Relaxed structures: F-43m NiMnSb(100) on Fm-3m RbH(100)

1 cell of NiMnSb(100) on 1 of RbH(100), with [01-1] along [011]; the film is strained by +1.6% and +1.6% in the plane and −1.8% along its normal. The learned potential PET-MAD placed the film on the substrate, for up to three pairs of terminations. DFT then relaxed up to 6 Å on each side of the interface, with the rest of the substrate held and the rest of the film rigid, and the same atoms of each slab alone.

The interface (7 H, 4 Mn, 4 Ni, 7 Rb and 4 Sb atoms), relaxed in r2SCAN+rVV10:
26
Lattice="4.2148 0 0 0 4.2148 0 0 0 43.2" pbc="T T F"
Rb 4.214 4.213 6.839
H 2.102 2.103 6.913
H 4.213 0.002 9.804
Rb 2.117 2.116 9.819
Rb 0 0 12.799
H 2.107 2.107 12.799
H 0 0 15.779
Rb 2.107 2.107 15.779
Rb 0 0 18.759
H 2.107 2.107 18.759
Rb 2.119 2.1 21.723
H 0.015 4.208 21.673
Rb 4.21 4.199 24.628
H 2.109 2.086 24.698
Ni 2.093 2.095 26.298
Mn 4.196 2.095 27.74
Sb 2.087 4.202 27.676
Ni 4.193 4.202 29.148
Sb 4.192 2.095 30.606
Mn 2.085 4.202 30.565
Ni 2.085 2.095 32.036
Mn 4.193 2.095 33.477
Sb 2.085 4.202 33.477
Ni 4.193 4.202 34.917
Sb 4.193 2.095 36.358
Mn 2.085 4.202 36.358

The strained slab of F-43m NiMnSb(100) alone (4 Mn, 4 Ni and 4 Sb atoms), relaxed in r2SCAN+rVV10:
12
Lattice="4.2148 0 0 0 4.2148 0 0 0 24" pbc="T T F"
Ni 2.083 2.098 7.084
Sb 2.083 4.206 8.332
Mn 4.191 2.099 8.41
Ni 4.191 4.206 9.822
Mn 2.083 4.205 11.235
Sb 4.191 2.098 11.296
Ni 2.083 2.098 12.72
Mn 4.191 2.098 14.161
Sb 2.083 4.205 14.161
Ni 4.191 4.205 15.602
Sb 4.191 2.098 17.043
Mn 2.083 4.205 17.043

The interface (7 H, 4 Mn, 4 Ni, 7 Rb and 4 Sb atoms), relaxed in r2SCAN+rVV10:
26
Lattice="4.2148 0 0 0 4.2148 0 0 0 44.8" pbc="T T F"
Rb 4.214 4.213 6.717
H 2.102 2.103 6.791
H 4.213 0.002 9.682
Rb 2.117 2.116 9.697
Rb 0 0 12.677
H 2.107 2.107 12.677
H 0 0 15.657
Rb 2.107 2.107 15.657
Rb 0 0 18.638
H 2.107 2.107 18.638
Rb 2.106 2.07 21.562
H 4.214 4.174 21.598
Rb 0.012 4.136 24.939
H 2.119 4.155 26.27
Sb 0.013 2.033 27.992
Mn 2.12 4.14 27.976
Ni 2.12 2.032 29.457
Mn 0.013 2.032 30.864
Sb 2.12 4.139 30.868
Ni 0.013 4.139 32.324
Sb 0.013 2.031 33.767
Mn 2.12 4.138 33.767
Ni 2.12 2.031 35.208
Mn 0.013 2.031 36.648
Sb 2.12 4.138 36.648
Ni 0.013 4.138 38.089

The strained slab of F-43m NiMnSb(100) alone (4 Mn, 4 Ni and 4 Sb atoms), relaxed in r2SCAN+rVV10:
12
Lattice="4.2148 0 0 0 4.2148 0 0 0 24" pbc="T T F"
Sb 0.01 2.032 6.89
Mn 2.118 4.139 6.994
Ni 2.118 2.031 8.401
Mn 0.011 2.03 9.782
Sb 2.119 4.138 9.861
Ni 0.012 4.137 11.285
Sb 0.013 2.029 12.72
Mn 2.121 4.136 12.72
Ni 2.121 2.029 14.161
Mn 0.013 2.029 15.602
Sb 2.121 4.136 15.602
Ni 0.013 4.136 17.043
